Relaxed structures from a DFT study of the Σ19 (532)[-111] symmetric tilt grain boundary in fcc Al

They can include metastable forms and reference structures, such as a clean host or a free molecule. Learned potentials proposed many of the starting structures, and made any amorphous part.

One form of the boundary (Al84), relaxed in r2SCAN:
84
Lattice="6.9189 0 0 -2.3063 7.1085 0 0 0 28.0797" pbc="T T T"
Al 3.587 6.472 0.167
Al 3.593 3.685 0.486
Al 3.587 0.859 0.812
Al 1.28 5.152 1.144
Al 1.276 2.368 1.489
Al -1.022 6.678 1.788
Al -1.02 3.858 2.121
Al 5.888 1.036 2.439
Al 3.592 5.367 2.781
Al 3.579 2.571 3.026
Al 1.288 6.806 3.397
Al 1.274 4.057 3.834
Al 1.259 1.254 4.108
Al -1.01 5.579 4.351
Al 5.915 2.694 4.689
Al 3.598 7.033 5.143
Al 3.587 4.21 5.322
Al 3.605 1.404 5.457
Al 1.428 5.763 6.346
Al 1.299 2.869 6.622
Al 1.242 0.057 6.723
Al -0.966 4.398 6.764
Al 3.379 1.301 7.982
Al 3.38 4.153 8.029
Al 3.371 6.956 8.155
Al 5.668 2.62 8.735
Al -1.277 5.552 9.111
Al 1.013 1.207 9.296
Al 1.024 4.011 9.502
Al 1.044 6.742 10.043
Al 3.322 2.526 10.376
Al 3.327 5.308 10.602
Al 5.635 0.973 10.969
Al 5.648 3.804 11.294
Al -1.283 6.631 11.638
Al 1.021 2.322 11.911
Al 1.025 5.092 12.267
Al 3.33 0.811 12.596
Al 3.338 3.633 12.918
Al 3.329 6.419 13.243
Al 5.635 2.122 13.562
Al -1.28 4.931 13.889
Al 1.026 0.636 14.207
Al 1.02 3.424 14.526
Al 1.025 6.249 14.852
Al 3.333 1.957 15.184
Al 3.337 4.74 15.529
Al 5.635 0.431 15.828
Al 5.633 3.25 16.161
Al -1.275 6.072 16.479
Al 1.021 1.742 16.821
Al 1.034 4.538 17.066
Al 3.325 0.302 17.437
Al 3.338 3.051 17.873
Al 3.353 5.854 18.148
Al 5.623 1.53 18.391
Al -1.302 4.414 18.729
Al 1.015 0.076 19.182
Al 1.025 2.899 19.362
Al 1.008 5.704 19.497
Al 3.185 1.346 20.386
Al 3.314 4.239 20.662
Al 5.579 2.71 20.804
Al 3.37 7.051 20.763
Al 1.234 5.807 22.021
Al 1.232 2.956 22.069
Al 1.241 0.152 22.194
Al -1.055 4.489 22.775
Al 5.89 1.557 23.151
Al 3.599 5.901 23.336
Al 3.589 3.097 23.542
Al 3.569 0.366 24.082
Al 1.29 4.582 24.416
Al 1.286 1.801 24.642
Al -1.023 6.135 25.008
Al -1.036 3.304 25.334
Al 5.896 0.477 25.678
Al 3.592 4.786 25.951
Al 3.587 2.016 26.307
Al 1.283 6.298 26.636
Al 1.274 3.476 26.958
Al 1.284 0.689 27.283
Al -1.023 4.987 27.601
Al 5.892 2.178 27.929

One form of the boundary (Al84), relaxed in r2SCAN:
84
Lattice="6.9189 0 0 -2.3063 7.1085 0 0 0 28.08" pbc="T T T"
Al 3.593 3.684 0.145
Al 3.587 0.859 0.472
Al 1.279 5.152 0.803
Al 1.275 2.368 1.148
Al -1.023 6.678 1.448
Al -1.021 3.858 1.78
Al 5.887 1.036 2.099
Al 3.591 5.366 2.44
Al 3.578 2.57 2.685
Al 1.287 6.806 3.056
Al 1.274 4.057 3.493
Al 1.259 1.254 3.767
Al -1.01 5.579 4.01
Al 5.914 2.694 4.349
Al 3.598 7.032 4.802
Al 3.587 4.209 4.981
Al 3.604 1.404 5.117
Al 1.428 5.762 6.006
Al 1.298 2.869 6.282
Al 1.242 0.057 6.382
Al -0.967 4.399 6.423
Al 3.379 1.302 7.641
Al 3.381 4.153 7.689
Al 3.371 6.957 7.814
Al 5.668 2.62 8.394
Al -1.277 5.552 8.77
Al 1.014 1.207 8.956
Al 1.024 4.011 9.162
Al 1.044 6.742 9.702
Al 3.323 2.526 10.035
Al 3.327 5.308 10.262
Al 5.636 0.974 10.628
Al 5.649 3.805 10.953
Al -1.282 6.631 11.297
Al 1.021 2.323 11.57
Al 1.026 5.093 11.927
Al 3.33 0.811 12.255
Al 3.339 3.633 12.578
Al 3.329 6.42 12.902
Al 5.636 2.122 13.221
Al -1.279 4.931 13.549
Al 1.026 0.636 13.867
Al 1.02 3.424 14.185
Al 1.026 6.25 14.512
Al 3.334 1.957 14.843
Al 3.337 4.74 15.188
Al 5.635 0.431 15.488
Al 5.634 3.25 15.82
Al -1.274 6.073 16.139
Al 1.021 1.742 16.48
Al 1.035 4.538 16.725
Al 3.325 0.302 17.096
Al 3.339 3.051 17.533
Al 3.354 5.854 17.807
Al 5.623 1.53 18.05
Al -1.301 4.414 18.389
Al 1.015 0.076 18.842
Al 1.026 2.899 19.021
Al 1.009 5.705 19.157
Al 3.185 1.346 20.046
Al 3.314 4.239 20.322
Al 3.37 7.051 20.422
Al 5.579 2.71 20.463
Al 1.232 2.955 21.729
Al 1.234 5.806 21.681
Al 1.241 0.152 21.854
Al -1.056 4.488 22.434
Al 5.89 1.557 22.81
Al 3.599 5.901 22.996
Al 3.588 3.097 23.202
Al 3.568 0.366 23.742
Al 1.29 4.582 24.075
Al 1.285 1.8 24.302
Al -1.023 6.135 24.668
Al -1.036 3.304 24.993
Al 5.895 0.477 25.337
Al 3.591 4.786 25.61
Al 3.587 2.016 25.967
Al 1.282 6.298 26.295
Al 1.274 3.476 26.618
Al 1.283 0.689 26.942
Al -1.023 4.987 27.261
Al 5.892 2.177 27.589
Al 3.586 6.472 27.907

One form of the boundary (Al84), relaxed in r2SCAN:
84
Lattice="6.9189 0 0 -2.3063 7.1085 0 0 0 28.0108" pbc="T T T"
Al 3.795 2.21 0.162
Al 1.489 6.505 0.486
Al 1.479 3.715 0.834
Al 1.487 0.906 1.153
Al -0.811 5.224 1.448
Al 6.087 2.386 1.783
Al 3.806 6.68 2.116
Al 3.782 3.905 2.41
Al 3.785 1.054 2.748
Al 1.5 5.415 3.152
Al 1.452 2.589 3.434
Al -0.784 6.912 3.785
Al -0.829 4.122 3.964
Al 6.087 1.209 4.354
Al 3.81 5.575 4.753
Al 3.761 2.72 4.888
Al 1.587 7.097 5.655
Al 1.539 4.251 5.781
Al 1.377 1.382 6.161
Al -0.799 5.732 6.331
Al -0.834 2.985 6.361
Al 3.307 2.792 7.489
Al 3.239 5.586 7.531
Al 5.358 1.11 8.05
Al 5.437 4.226 8.555
Al -1.447 6.998 8.644
Al 0.807 2.662 8.796
Al 0.877 5.498 9.149
Al 3.117 1.132 9.654
Al 3.089 3.963 9.973
Al 3.138 6.715 10.3
Al 5.438 2.433 10.62
Al -1.477 5.303 10.996
Al 0.817 0.988 11.239
Al 0.808 3.781 11.526
Al 0.827 6.564 11.897
Al 3.125 2.273 12.217
Al 3.122 5.071 12.574
Al 5.431 0.77 12.876
Al 5.431 3.581 13.203
Al -1.488 6.407 13.538
Al 0.819 2.099 13.831
Al 0.818 4.899 14.167
Al 3.124 0.604 14.491
Al 3.133 3.393 14.839
Al 3.126 6.202 15.158
Al 5.424 1.884 15.454
Al -1.474 4.722 15.788
Al 0.807 0.428 16.122
Al 0.831 3.203 16.416
Al 0.828 6.054 16.753
Al 3.112 1.694 17.157
Al 3.161 4.52 17.44
Al 5.397 0.197 17.791
Al 5.442 2.987 17.97
Al -1.474 5.9 18.359
Al 0.802 1.533 18.758
Al 0.852 4.389 18.894
Al 3.026 0.011 19.661
Al 3.073 2.857 19.786
Al 3.235 5.727 20.166
Al 5.412 1.377 20.337
Al 5.447 4.124 20.367
Al 1.373 1.523 21.536
Al 1.306 4.316 21.495
Al -0.746 5.999 22.055
Al 6.06 0.111 22.65
Al -0.825 2.882 22.56
Al 3.805 4.447 22.801
Al 3.735 1.61 23.155
Al 1.496 5.976 23.659
Al 1.523 3.145 23.978
Al 1.474 0.393 24.305
Al -0.825 4.676 24.626
Al 6.089 1.805 25.001
Al 3.795 6.121 25.244
Al 3.805 3.328 25.532
Al 3.786 0.544 25.902
Al 1.488 4.836 26.222
Al 1.491 2.037 26.579
Al -0.819 6.339 26.882
Al -0.818 3.527 27.208
Al 6.1 0.701 27.544
Al 3.794 5.01 27.837

One form of the boundary (Al170), relaxed in r2SCAN:
170
Lattice="6.9189 0 0 2.3063 14.2171 0 0 0 28.441" pbc="T T T"
Al 3.679 3.661 0.072
Al 8.302 10.746 0.084
Al 3.677 0.835 0.398
Al 1.371 7.935 0.425
Al 1.377 5.139 0.743
Al 5.987 12.223 0.742
Al 1.366 2.348 1.077
Al 5.987 9.441 1.109
Al 5.988 6.655 1.412
Al 3.679 13.749 1.389
Al 5.99 3.864 1.671
Al 3.691 10.929 1.747
Al 5.977 1.014 2.003
Al 3.677 8.117 2.083
Al 8.302 12.406 2.349
Al 3.694 5.345 2.403
Al 3.666 2.543 2.636
Al 8.289 9.637 2.669
Al 1.375 6.792 3.037
Al 5.984 13.894 2.978
Al 1.387 4.048 3.418
Al 5.99 11.137 3.447
Al 1.343 1.224 3.691
Al 5.964 8.339 3.758
Al 6.013 5.559 4.026
Al 3.715 12.646 3.993
Al 5.984 2.757 4.162
Al 3.699 9.791 4.359
Al 8.294 14.029 4.574
Al 3.679 7.015 4.784
Al 3.704 4.212 4.97
Al 8.295 11.284 4.971
Al 3.679 1.346 5.091
Al 1.388 8.491 5.143
Al 1.462 5.752 5.938
Al 6.157 12.824 5.954
Al 1.499 2.904 6.097
Al 5.961 9.944 6.232
Al 1.35 0.022 6.365
Al 5.876 7.13 6.417
Al 6.05 1.603 6.525
Al 6.039 4.339 6.5
Al 3.72 11.505 6.472
Al 3.369 1.389 7.677
Al 3.305 4.247 7.728
Al 7.942 8.428 7.679
Al 7.97 11.235 7.7
Al 3.337 7.013 7.816
Al 7.757 13.891 8.181
Al 3.3 9.763 8.472
Al 5.506 2.823 8.733
Al 5.578 5.601 8.822
Al 3.254 12.678 8.82
Al 0.878 1.246 8.95
Al 5.566 8.358 9.006
Al 5.585 11.172 9.198
Al 0.963 4.063 9.279
Al 7.891 6.788 9.782
Al 5.524 13.917 9.798
Al 3.184 2.557 10.137
Al 7.861 9.651 10.102
Al 3.256 5.351 10.342
Al 7.851 12.39 10.43
Al 3.256 8.112 10.707
Al 5.539 1.004 10.768
Al 3.271 10.94 11.032
Al 5.545 3.895 11.159
Al 5.557 6.68 11.385
Al 3.231 13.773 11.383
Al 0.91 2.359 11.672
Al 5.556 9.463 11.655
Al 0.948 5.142 12.036
Al 5.548 12.232 12.019
Al 3.234 0.849 12.362
Al 7.86 7.95 12.356
Al 3.232 3.673 12.701
Al 7.866 10.748 12.69
Al 3.244 6.458 13.017
Al 7.851 13.556 13.022
Al 3.247 9.249 13.312
Al 5.54 2.16 13.356
Al 3.243 12.064 13.641
Al 5.546 4.984 13.701
Al 0.934 0.672 13.972
Al 5.55 7.773 13.985
Al 0.923 3.471 14.304
Al 5.546 10.556 14.292
Al 7.854 6.282 14.645
Al 5.548 13.382 14.618
Al 3.238 1.994 14.962
Al 7.848 9.078 14.964
Al 3.238 4.776 15.33
Al 7.86 11.87 15.297
Al 5.546 0.468 15.609
Al 3.237 7.562 15.632
Al 3.236 10.353 15.892
Al 5.534 3.288 15.968
Al 3.248 13.203 16.223
Al 5.548 6.1 16.303
Al 0.923 1.811 16.57
Al 5.532 8.872 16.623
Al 0.937 4.58 16.889
Al 5.559 11.674 16.856
Al 3.241 0.323 17.198
Al 7.85 7.425 17.258
Al 7.838 10.169 17.639
Al 3.236 3.08 17.668
Al 7.882 12.993 17.911
Al 3.261 5.878 17.979
Al 5.51 1.571 18.214
Al 3.212 8.658 18.247
Al 3.241 11.46 18.382
Al 5.526 4.426 18.58
Al 0.931 0.188 18.794
Al 5.546 7.202 19.005
Al 0.93 2.933 19.191
Al 5.521 10.005 19.19
Al 5.546 12.871 19.312
Al 7.837 5.726 19.364
Al 3.068 1.393 20.174
Al 7.763 8.465 20.158
Al 7.727 11.314 20.317
Al 3.264 4.273 20.453
Al 3.35 7.087 20.637
Al 7.876 14.195 20.585
Al 5.505 2.712 20.693
Al 3.186 9.878 20.72
Al 3.175 12.614 20.745
Al 1.255 2.982 21.921
Al 1.284 5.789 21.9
Al 5.92 9.97 21.948
Al 5.856 12.828 21.898
Al 5.888 7.204 22.037
Al 1.469 0.326 22.401
Al 5.925 4.454 22.693
Al 5.971 1.539 23.041
Al 3.647 8.616 23.043
Al 3.719 11.394 22.953
Al 3.66 5.859 23.227
Al 8.347 12.971 23.171
Al 3.641 3.045 23.418
Al 8.262 10.154 23.499
Al 3.701 0.3 24.019
Al 1.334 7.43 24.002
Al 1.364 4.566 24.322
Al 6.042 11.66 24.357
Al 5.969 8.866 24.563
Al 1.374 1.827 24.65
Al 5.969 6.106 24.927
Al 3.686 13.213 24.988
Al 5.954 3.277 25.253
Al 3.681 10.322 25.379
Al 5.995 0.444 25.603
Al 3.668 7.537 25.606
Al 3.669 4.754 25.875
Al 8.315 11.858 25.892
Al 3.677 1.985 26.239
Al 8.277 9.075 26.257
Al 1.365 6.267 26.576
Al 5.991 13.368 26.582
Al 1.359 3.469 26.911
Al 5.993 10.544 26.922
Al 1.375 0.661 27.242
Al 5.982 7.759 27.238
Al 5.978 4.968 27.533
Al 3.685 12.057 27.577
Al 5.982 2.153 27.861
Al 3.68 9.233 27.922
Al 3.676 6.444 28.206
Al 8.292 13.545 28.193

One form of the boundary (Al84), relaxed in r2SCAN:
84
Lattice="6.9189 0 0 -2.3063 7.1085 0 0 0 28.0109" pbc="T T T"
Al 4.947 1.455 0.136
Al 2.642 5.764 0.471
Al 2.642 2.951 0.796
Al 2.633 0.161 1.144
Al 0.334 4.461 1.463
Al 0.342 1.67 1.758
Al 4.934 5.94 2.093
Al 4.959 3.126 2.426
Al 4.935 0.351 2.72
Al 2.632 4.609 3.058
Al 2.654 1.861 3.461
Al 0.299 6.143 3.744
Al 0.369 3.357 4.095
Al 0.324 0.568 4.274
Al 4.934 4.763 4.664
Al 4.963 2.021 5.062
Al 2.608 6.274 5.198
Al 2.74 3.543 5.965
Al 2.693 0.697 6.091
Al 0.224 4.936 6.471
Al 0.354 2.178 6.641
Al -1.987 6.539 6.671
Al 4.392 2.032 7.841
Al 2.154 6.347 7.799
Al 4.205 4.664 8.359
Al 6.591 0.672 8.865
Al -0.294 3.444 8.954
Al -0.346 6.216 9.106
Al 2.03 1.944 9.46
Al 1.964 4.687 9.964
Al 4.242 0.409 10.283
Al 4.291 3.161 10.61
Al 4.285 5.987 10.93
Al -0.324 1.749 11.306
Al -0.336 4.542 11.549
Al 1.961 0.227 11.836
Al 1.98 3.01 12.207
Al 1.971 5.827 12.527
Al 4.275 1.517 12.884
Al 4.278 4.324 13.186
Al 6.584 0.027 13.513
Al -0.335 2.853 13.848
Al -0.334 5.653 14.141
Al 1.971 1.345 14.477
Al 1.97 4.158 14.801
Al 1.98 6.948 15.149
Al 4.279 2.648 15.468
Al 4.271 5.439 15.763
Al -0.321 1.168 16.098
Al -0.346 3.983 16.432
Al -0.322 6.757 16.726
Al 1.981 2.5 17.063
Al 1.959 5.248 17.467
Al 4.314 0.966 17.749
Al 4.243 3.751 18.101
Al 4.289 6.541 18.28
Al -0.321 2.345 18.669
Al -0.351 5.088 19.068
Al 2.005 0.835 19.204
Al 1.873 3.566 19.97
Al 1.92 6.411 20.096
Al 4.388 2.173 20.476
Al 4.259 4.931 20.647
Al 6.6 0.569 20.676
Al 2.459 0.762 21.805
Al 0.22 5.077 21.846
Al 0.407 2.444 22.365
Al -1.978 6.436 22.87
Al 4.906 3.665 22.96
Al 4.959 0.892 23.111
Al 2.582 5.164 23.465
Al 2.649 2.422 23.969
Al 0.37 6.699 24.288
Al 0.321 3.947 24.615
Al 0.328 1.121 24.935
Al 4.936 5.359 25.311
Al 4.948 2.566 25.554
Al 2.652 6.882 25.842
Al 2.633 4.098 26.212
Al 2.641 1.282 26.532
Al 0.338 5.591 26.889
Al 0.335 2.785 27.192
Al -1.971 7.082 27.518
Al 4.947 4.255 27.854

The cleaved cell (Al170), relaxed in r2SCAN:
170
Lattice="6.9189 0 0 2.3063 14.2171 0 0 0 41.441" pbc="T T F"
Al 3.3 1.494 6.897
Al 7.911 8.596 6.901
Al 3.263 4.23 7.168
Al 7.87 11.336 7.171
Al 3.183 7.015 7.436
Al 7.796 14.127 7.444
Al 5.556 2.759 7.821
Al 3.246 9.865 7.815
Al 5.512 5.524 8.094
Al 3.203 12.631 8.098
Al 0.91 1.212 8.265
Al 5.517 8.314 8.269
Al 5.52 11.143 8.647
Al 0.913 4.035 8.652
Al 7.807 6.803 9.03
Al 5.5 13.914 9.028
Al 3.22 2.534 9.437
Al 7.831 9.637 9.438
Al 3.213 5.344 9.743
Al 7.826 12.454 9.742
Al 5.531 1.035 10.064
Al 3.222 8.134 10.056
Al 5.535 3.842 10.405
Al 3.23 10.943 10.4
Al 5.528 6.651 10.677
Al 3.224 13.765 10.674
Al 0.915 2.337 10.977
Al 5.524 9.434 10.979
Al 0.916 5.139 11.334
Al 5.53 12.246 11.325
Al 3.23 0.842 11.656
Al 7.84 7.941 11.658
Al 3.22 3.675 12.013
Al 7.835 10.774 12.003
Al 3.219 6.473 12.341
Al 7.837 13.588 12.329
Al 5.526 2.181 12.661
Al 3.217 9.265 12.652
Al 5.52 4.991 12.991
Al 3.219 12.092 12.962
Al 0.914 0.688 13.276
Al 5.52 7.782 13.292
Al 0.897 3.491 13.61
Al 5.512 10.577 13.602
Al 7.814 6.296 13.946
Al 5.512 13.405 13.926
Al 3.206 2.014 14.261
Al 7.809 9.101 14.261
Al 3.204 4.8 14.628
Al 7.821 11.903 14.596
Al 5.507 0.501 14.909
Al 3.192 7.586 14.941
Al 3.192 10.382 15.197
Al 5.493 3.315 15.256
Al 3.205 13.238 15.533
Al 5.499 6.12 15.596
Al 0.875 1.839 15.876
Al 5.484 8.9 15.922
Al 0.885 4.619 16.192
Al 5.505 11.714 16.163
Al 3.194 0.358 16.502
Al 7.803 7.455 16.551
Al 3.19 3.118 16.949
Al 7.791 10.207 16.927
Al 7.832 13.037 17.206
Al 3.212 5.918 17.268
Al 5.462 1.616 17.512
Al 3.165 8.702 17.54
Al 3.191 11.505 17.691
Al 5.484 4.462 17.873
Al 0.884 0.227 18.109
Al 5.504 7.247 18.3
Al 0.884 2.978 18.506
Al 5.475 10.049 18.497
Al 5.499 12.918 18.627
Al 7.783 5.78 18.684
Al 7.733 8.525 19.419
Al 3.043 1.436 19.455
Al 7.704 11.362 19.59
Al 3.215 4.31 19.699
Al 5.537 0.016 19.877
Al 3.317 7.12 19.933
Al 5.475 2.753 20.011
Al 3.157 9.913 20.03
Al 3.153 12.651 20.065
Al 1.276 2.988 21.236
Al 1.295 5.787 21.217
Al 5.938 9.981 21.249
Al 5.869 12.835 21.208
Al 5.898 7.21 21.309
Al 1.501 0.341 21.728
Al 5.949 4.46 22.022
Al 5.994 1.547 22.347
Al 3.665 8.627 22.338
Al 3.74 11.404 22.259
Al 3.68 5.865 22.517
Al 8.363 12.983 22.473
Al 3.663 3.049 22.742
Al 8.28 10.163 22.792
Al 3.734 0.304 23.337
Al 1.351 7.429 23.306
Al 1.389 4.565 23.639
Al 6.066 11.662 23.663
Al 5.986 8.863 23.862
Al 1.402 1.823 23.977
Al 5.992 6.093 24.246
Al 3.717 13.203 24.311
Al 5.99 3.265 24.583
Al 3.709 10.321 24.682
Al 6.025 0.437 24.923
Al 3.686 7.529 24.902
Al 3.693 4.74 25.183
Al 8.345 11.851 25.199
Al 3.71 1.969 25.564
Al 8.304 9.069 25.558
Al 1.391 6.255 25.881
Al 6.024 13.359 25.9
Al 1.395 3.45 26.222
Al 6.027 10.536 26.214
Al 6.014 7.741 26.525
Al 1.42 0.637 26.554
Al 6.017 4.939 26.849
Al 3.725 12.039 26.894
Al 6.025 2.12 27.193
Al 3.714 9.213 27.219
Al 3.711 6.409 27.499
Al 8.335 13.516 27.52
Al 3.724 3.626 27.838
Al 8.346 10.729 27.839
Al 3.738 0.819 28.168
Al 1.419 7.925 28.154
Al 1.42 5.124 28.462
Al 6.041 12.22 28.479
Al 1.438 2.306 28.798
Al 6.038 9.412 28.803
Al 6.037 6.611 29.126
Al 3.738 13.714 29.136
Al 6.038 3.795 29.444
Al 3.735 10.887 29.494
Al 6.046 0.964 29.795
Al 3.725 8.073 29.804
Al 3.739 5.282 30.138
Al 8.34 12.37 30.144
Al 3.736 2.47 30.482
Al 8.34 9.592 30.456
Al 1.422 6.778 30.737
Al 6.049 13.899 30.774
Al 1.436 3.981 31.047
Al 6.037 11.078 31.071
Al 1.438 1.167 31.402
Al 6.02 8.284 31.397
Al 6.04 5.477 31.704
Al 3.723 12.576 31.719
Al 6.045 2.658 32.008
Al 3.689 9.743 32.117
Al 8.328 14.042 32.428
Al 3.709 6.977 32.489
Al 3.739 4.182 32.809
Al 8.322 11.243 32.883
Al 1.391 8.448 33.055
Al 3.732 1.359 33.179
Al 1.417 5.677 33.335
Al 6.041 12.79 33.344
Al 1.461 2.902 33.632
Al 5.979 9.951 33.693
Al 1.403 0.064 34.002
Al 6.056 7.14 33.976
Al 3.788 11.529 34.247
Al 6.097 4.359 34.265
Al 6.12 1.63 34.544

The cleaved cell (Al170), relaxed in r2SCAN:
170
Lattice="6.9189 0 0 2.3063 14.2171 0 0 0 41.441" pbc="T T F"
Al 7.95 8.575 6.6
Al 3.304 4.259 6.907
Al 7.918 11.303 6.886
Al 3.227 7.007 7.15
Al 7.881 14.087 7.187
Al 5.501 2.688 7.469
Al 3.286 9.845 7.527
Al 5.56 5.522 7.805
Al 3.24 12.618 7.826
Al 5.558 8.306 7.972
Al 0.905 1.183 8.102
Al 0.917 3.981 8.285
Al 5.559 11.134 8.343
Al 7.841 6.773 8.724
Al 5.53 13.93 8.667
Al 3.206 2.477 9.039
Al 7.864 9.602 9.143
Al 3.233 5.308 9.441
Al 7.857 12.426 9.457
Al 5.537 1.015 9.764
Al 3.253 8.107 9.753
Al 5.551 3.813 10.078
Al 3.255 10.92 10.1
Al 5.558 6.624 10.378
Al 3.247 13.727 10.415
Al 0.932 2.329 10.695
Al 5.553 9.409 10.667
Al 0.927 5.107 11.015
Al 5.557 12.229 11.012
Al 3.241 0.819 11.348
Al 7.866 7.911 11.353
Al 3.25 3.633 11.672
Al 7.86 10.742 11.707
Al 3.242 6.442 12.036
Al 7.861 13.563 12.023
Al 5.547 2.158 12.343
Al 3.246 9.24 12.349
Al 5.543 4.959 12.679
Al 3.243 12.062 12.668
Al 0.936 0.669 12.982
Al 5.543 7.756 12.987
Al 0.923 3.471 13.3
Al 5.54 10.556 13.294
Al 7.837 6.269 13.633
Al 5.54 13.383 13.624
Al 3.229 1.992 13.952
Al 7.828 9.073 13.956
Al 3.228 4.77 14.313
Al 7.842 11.88 14.296
Al 5.532 0.482 14.599
Al 3.216 7.559 14.629
Al 3.215 10.353 14.891
Al 5.519 3.295 14.95
Al 3.228 13.215 15.223
Al 5.519 6.097 15.281
Al 0.903 1.822 15.563
Al 5.504 8.873 15.612
Al 0.912 4.597 15.88
Al 5.529 11.69 15.853
Al 3.214 0.341 16.193
Al 7.824 7.435 16.237
Al 7.812 10.184 16.62
Al 3.215 3.096 16.652
Al 7.852 13.015 16.905
Al 3.235 5.894 16.952
Al 5.487 1.594 17.197
Al 3.18 8.677 17.226
Al 3.214 11.483 17.376
Al 5.505 4.445 17.555
Al 0.906 0.212 17.797
Al 5.517 7.22 17.988
Al 0.912 2.966 18.19
Al 5.492 10.028 18.182
Al 5.517 12.899 18.315
Al 7.808 5.759 18.361
Al 7.743 8.5 19.121
Al 3.061 1.429 19.158
Al 7.709 11.344 19.293
Al 3.247 4.298 19.418
Al 5.554 0.004 19.573
Al 3.327 7.105 19.618
Al 5.5 2.739 19.681
Al 3.164 9.899 19.708
Al 3.16 12.635 19.743
Al 1.268 2.999 20.918
Al 1.282 5.798 20.895
Al 5.924 9.975 20.935
Al 5.861 12.835 20.894
Al 5.883 7.212 21.006
Al 1.48 0.342 21.395
Al 5.928 4.464 21.69
Al 3.724 11.401 21.944
Al 5.978 1.553 22.031
Al 3.644 8.626 22.026
Al 3.657 5.869 22.209
Al 8.351 12.988 22.159
Al 3.647 3.062 22.437
Al 8.26 10.169 22.476
Al 3.715 0.312 23.01
Al 1.33 7.436 22.992
Al 1.364 4.572 23.318
Al 6.046 11.67 23.346
Al 1.378 1.827 23.648
Al 5.963 8.871 23.552
Al 5.97 6.099 23.922
Al 3.694 13.209 23.988
Al 5.965 3.273 24.264
Al 3.684 10.324 24.369
Al 6.001 0.441 24.602
Al 3.661 7.533 24.587
Al 3.669 4.743 24.867
Al 8.321 11.854 24.882
Al 3.688 1.973 25.237
Al 8.276 9.072 25.242
Al 1.363 6.256 25.565
Al 5.999 13.367 25.576
Al 1.369 3.451 25.895
Al 5.998 10.54 25.898
Al 1.393 0.644 26.228
Al 5.984 7.741 26.209
Al 5.988 4.941 26.531
Al 3.695 12.05 26.576
Al 6 2.126 26.863
Al 3.684 9.218 26.899
Al 3.681 6.417 27.174
Al 8.308 13.529 27.199
Al 3.695 3.629 27.512
Al 8.316 10.737 27.519
Al 3.704 0.826 27.846
Al 1.388 7.925 27.834
Al 1.389 5.117 28.151
Al 6.008 12.224 28.153
Al 1.407 2.314 28.489
Al 6.004 9.414 28.479
Al 6.003 6.614 28.808
Al 3.705 13.73 28.818
Al 6.013 3.799 29.108
Al 3.7 10.893 29.167
Al 6.018 0.977 29.465
Al 3.695 8.08 29.478
Al 3.703 5.294 29.791
Al 8.306 12.375 29.818
Al 8.303 9.592 30.127
Al 3.715 2.472 30.153
Al 1.392 6.777 30.419
Al 6.007 13.886 30.421
Al 6.003 11.071 30.738
Al 1.399 3.974 30.779
Al 1.394 1.2 31.131
Al 5.98 8.279 31.074
Al 6.003 5.477 31.385
Al 3.69 12.582 31.389
Al 6.011 2.676 31.698
Al 3.655 9.754 31.783
Al 8.295 14.042 32.085
Al 3.672 6.992 32.156
Al 3.693 4.208 32.396
Al 8.282 11.242 32.544
Al 8.279 8.456 32.726
Al 3.688 1.305 32.752
Al 1.372 5.7 33.035
Al 6.005 12.77 33.003
Al 5.937 9.954 33.367
Al 1.455 2.939 33.545
Al 1.358 0.043 33.697
Al 6.02 7.177 33.653
Al 3.743 11.529 33.916
Al 6.011 4.414 33.952
Al 6.066 1.583 34.207
Al 3.858 3.021 34.841
